Relaxed structures: Fm-3m SrF2(111) on R-3m RbLuSe2(0001)

2 cells of SrF2(111) on 2 of RbLuSe2(0001), with [10-1] along [11-20]; the film is strained by +0.7% and +0.7% in the plane and −0.5% along its normal. The learned potential PET-MAD placed the film on the substrate, for up to three pairs of terminations. DFT then relaxed up to 6 Å on each side of the interface, with the rest of the substrate held and the rest of the film rigid, and the same atoms of each slab alone.

The interface (24 F, 6 Lu, 6 Rb, 12 Se and 12 Sr atoms), relaxed in r2SCAN+rVV10:
60
Lattice="-2.0555 3.5602 0 -6.1664 -3.5602 0 0 0 57.6" pbc="T T F"
Rb -4.135 -0.015 7.238
Se -6.185 -1.194 9.37
Se -2.044 -1.177 9.367
Lu -4.134 -2.383 10.91
Lu -2.043 1.195 10.903
Se -4.108 0.005 12.451
Se -0.006 -0.001 12.456
Rb -6.166 -1.187 14.812
Rb -2.056 -1.187 14.812
Se -4.111 -2.374 17.232
Se -2.055 1.187 17.232
Lu -4.111 0 18.757
Lu 0 0 18.757
Se -6.166 -1.187 20.281
Se -2.056 -1.187 20.281
Rb -4.111 -2.374 22.701
Rb -2.055 1.187 22.701
Se -4.115 -0.002 25.139
Se -0.016 -0.009 25.108
Lu -6.201 -1.206 26.625
Lu -2.043 -1.179 26.661
Se -4.161 -2.401 28.133
Se -2.032 1.201 28.203
Rb -4.16 -0.027 30.184
F -2.089 -1.204 32.124
F -6.064 -1.126 32.27
Sr -1.982 1.231 32.856
Sr -4.092 -2.361 33.03
F -6.159 -3.554 33.754
F -4.033 0.046 33.78
F -4.075 -2.351 35.449
F -2.003 1.219 35.385
Sr -6.136 -3.541 36.232
Sr -4.054 0.034 36.241
F -6.123 -1.16 37.055
F -2.012 -1.16 37.055
F -6.126 -3.532 38.731
F -4.07 0.028 38.731
Sr -6.124 -1.159 39.551
Sr -2.014 -1.159 39.551
F -4.067 -2.347 40.371
F -2.012 1.213 40.371
F -6.126 -1.159 42.047
F -2.015 -1.159 42.047
Sr -4.069 -2.346 42.868
Sr -2.014 1.214 42.868
F -6.123 -3.534 43.688
F -4.067 0.026 43.688
F -4.07 -2.346 45.364
F -2.015 1.214 45.364
Sr -6.123 -3.53 46.187
Sr -4.068 0.03 46.187
F -6.124 -1.161 47.014
F -2.013 -1.161 47.014
F -6.125 -3.537 48.657
F -4.07 0.024 48.657
Sr -6.123 -1.163 49.483
Sr -4.068 2.397 49.483
F -6.124 1.209 50.282
F -2.014 1.209 50.282

The strained slab of Fm-3m SrF2(111) alone (24 F and 12 Sr atoms), relaxed in r2SCAN+rVV10:
36
Lattice="-2.0555 3.5602 0 -6.1664 -3.5602 0 0 0 32" pbc="T T F"
F -6.147 -1.175 6.924
F -2.035 -1.175 6.924
Sr -4.093 -2.36 7.725
Sr -2.038 1.2 7.725
F -6.148 -3.547 8.554
F -4.093 0.014 8.554
F -4.093 -2.36 10.194
F -2.037 1.2 10.194
Sr -6.15 -3.546 11.026
Sr -4.094 0.014 11.026
F -6.149 -1.172 11.849
F -2.038 -1.172 11.849
F -6.152 -3.544 13.524
F -4.096 0.016 13.524
Sr -6.151 -1.171 14.345
Sr -2.04 -1.171 14.345
F -4.093 -2.358 15.165
F -2.038 1.202 15.165
F -6.152 -1.17 16.841
F -2.041 -1.17 16.841
Sr -4.095 -2.358 17.662
Sr -2.04 1.203 17.662
F -6.149 -3.545 18.482
F -4.093 0.015 18.482
F -4.096 -2.357 20.158
F -2.041 1.203 20.158
Sr -6.149 -3.542 20.98
Sr -4.094 0.018 20.98
F -6.15 -1.172 21.808
F -2.039 -1.172 21.808
F -6.152 -3.548 23.451
F -4.096 0.012 23.451
Sr -6.149 -1.174 24.277
Sr -2.039 -1.174 24.277
F -4.095 -2.363 25.076
F -2.04 1.197 25.076
